Relaxed structures: P-6m2 MoP(10-10) on F-43m AlAs(110)

9 cells of MoP(10-10) on 4 of AlAs(110), with [1-21-9] along [1-1-1]; the film is strained by +1.3% and −3.0% in the plane and +0.9% along its normal. The learned potential PET-MAD placed the film on the substrate, for up to three pairs of terminations. DFT then relaxed up to 6 Å on each side of the interface, with the rest of the substrate held and the rest of the film rigid, and the same atoms of each slab alone.

The strained slab of P-6m2 MoP(10-10) alone (45 Mo and 45 P atoms), relaxed in r2SCAN+rVV10:
90
Lattice="8.0146 5.6672 0 -8.0146 5.6672 0 0 0 25.6" pbc="T T F"
P 0.07 1.022 6.705
P -2.602 2.912 6.705
P 1.851 3.541 6.705
P -5.273 4.801 6.705
P -0.821 5.43 6.705
P 3.632 6.06 6.705
P -3.492 7.319 6.705
P 0.961 7.949 6.705
P -1.711 9.838 6.705
Mo -0.375 3.226 7.763
Mo 4.077 3.856 7.763
Mo -3.047 5.115 7.763
Mo 1.406 5.745 7.763
Mo 5.858 6.375 7.763
Mo -5.718 7.004 7.763
Mo -1.266 7.634 7.763
Mo 3.187 8.264 7.763
Mo 0.515 10.153 7.763
P -1.266 1.967 9.607
P 3.187 2.596 9.607
P -3.937 3.856 9.607
P 0.515 4.486 9.607
P 4.968 5.115 9.607
P -6.609 5.745 9.607
P -2.156 6.375 9.607
P 2.296 7.004 9.607
P -0.375 8.893 9.607
Mo 0.961 2.282 10.542
Mo -1.711 4.171 10.542
Mo 2.742 4.8 10.542
Mo 7.194 5.43 10.542
Mo -4.383 6.06 10.542
Mo 0.07 6.689 10.542
Mo 4.523 7.319 10.542
Mo -2.602 8.579 10.542
Mo 1.851 9.208 10.542
P 0.07 1.022 12.423
P -2.601 2.911 12.423
P 1.851 3.541 12.423
P -5.273 4.8 12.423
P -0.82 5.43 12.423
P 3.632 6.059 12.423
P -3.492 7.319 12.423
P 0.961 7.948 12.423
P -1.711 9.838 12.423
Mo -0.376 3.227 13.362
Mo 4.077 3.857 13.362
Mo -3.047 5.116 13.362
Mo 1.406 5.746 13.362
Mo 5.858 6.376 13.362
Mo -5.718 7.005 13.362
Mo -1.266 7.635 13.362
Mo 3.187 8.265 13.362
Mo 0.515 10.154 13.362
P -1.265 1.967 15.243
P 3.188 2.596 15.243
P -3.936 3.856 15.243
P 0.517 4.485 15.243
P 4.969 5.115 15.243
P -6.608 5.745 15.243
P -2.155 6.375 15.243
P 2.297 7.004 15.243
P -0.374 8.893 15.243
Mo 0.964 2.282 16.181
Mo -1.708 4.171 16.181
Mo 2.744 4.801 16.181
Mo 7.197 5.43 16.181
Mo -4.38 6.06 16.181
Mo 0.073 6.689 16.181
Mo 4.525 7.319 16.181
Mo -2.599 8.579 16.181
Mo 1.854 9.208 16.181
P 0.076 1.021 18.092
P -2.596 2.91 18.092
P 1.857 3.54 18.092
P -5.267 4.799 18.092
P -0.815 5.429 18.092
P 3.638 6.058 18.092
P -3.486 7.318 18.092
P 0.966 7.947 18.092
P -1.705 9.836 18.092
Mo -0.369 3.225 18.816
Mo 4.083 3.854 18.816
Mo -3.041 5.114 18.816
Mo 1.412 5.743 18.816
Mo 5.864 6.373 18.816
Mo -5.712 7.003 18.816
Mo -1.26 7.632 18.816
Mo 3.193 8.262 18.816
Mo 0.521 10.151 18.816
